Relaxed point defects in InMg14SbAg4Te20 (I-4)

Each is one defect in a periodic cell, named by the atoms that it adds and removes. Nearby atoms may have rearranged, and its site needn't be the most stable one. Unless it was free, the lattice is the bulk crystal's, which may come from another functional.

One Ag vacancy (Ag7In2Mg28Sb2Te40), relaxed in r2SCAN+rVV10:
79
Lattice="0 0 12.8603 14.3949 0 0 14.3949 14.3949 12.8603" pbc="T T T"
Te 2.362 0.789 1.394
Mg 7.137 0.083 3.14
Mg 11.485 1.411 3.199
Mg 15.969 2.746 3.239
Te 9.319 0.726 4.759
Te 13.713 2.119 4.753
Te 3.659 3.572 4.848
Te 7.956 4.984 4.861
Mg 0.014 0 6.44
Mg 4.224 1.349 6.385
Ag 17.215 5.694 6.418
In 7.183 7.174 6.432
Ag 8.707 2.813 6.452
Mg 13.098 4.193 6.492
Te 6.478 2.16 8.035
Te 10.84 3.663 7.999
Te 19.393 6.407 8.015
Te 9.383 7.953 7.994
Te 2.139 0.713 8.104
Te 15.143 5.004 8.107
Mg 11.549 1.506 9.56
Mg 10.104 5.766 9.639
Mg 14.4 7.184 9.648
Mg 18.688 8.616 9.635
Sb 7.162 0.002 9.683
Mg 23.09 10.048 9.741
Mg 15.9 2.909 9.756
Mg 5.634 4.319 9.815
Te 7.909 5.07 11.226
Te 12.24 6.468 11.231
Te 16.562 7.891 11.232
Te 20.863 9.369 11.235
Te 9.338 0.753 11.279
Te 13.641 2.163 11.311
Te 10.853 10.779 11.281
Te 15.149 12.202 11.296
Te 3.612 3.461 11.442
Mg 17.406 5.784 12.763
Mg 11.428 8.546 12.798
Ag 24.399 12.912 12.842
Ag 12.899 4.342 12.881
Mg 21.584 7.213 12.867
Ag 15.916 10.027 12.86
Mg 20.208 11.522 12.881
In 14.448 14.391 12.929
Mg 8.443 2.963 12.978
Te 6.264 2.127 14.357
Te 10.744 3.515 14.426
Te 15.135 5.014 14.437
Te 13.685 9.341 14.447
Te 18.017 10.879 14.447
Te 26.598 13.614 14.426
Te 19.456 6.481 14.516
Te 9.339 7.918 14.513
Te 22.291 12.255 14.501
Mg 5.783 4.224 16.047
Mg 10.049 5.674 15.979
Mg 18.743 8.716 15.972
Mg 17.283 13.049 16.01
Sb 14.409 7.171 16.069
Mg 22.995 10.119 16.089
Mg 12.887 11.538 16.184
Te 15.125 12.266 17.641
Te 19.425 13.687 17.643
Te 12.256 6.445 17.713
Te 16.554 7.923 17.713
Te 20.818 9.39 17.745
Te 25.117 10.814 17.719
Mg 24.532 13.063 19.214
Ag 11.566 8.679 19.271
Ag 20.076 11.586 19.305
Mg 15.756 10.185 19.364
Te 13.678 9.346 20.922
Te 17.972 10.757 20.906
Te 22.302 12.255 20.889
Te 26.639 13.678 20.917
Mg 12.971 11.485 22.514
Mg 17.311 12.917 22.493
Te 19.429 13.871 24.232
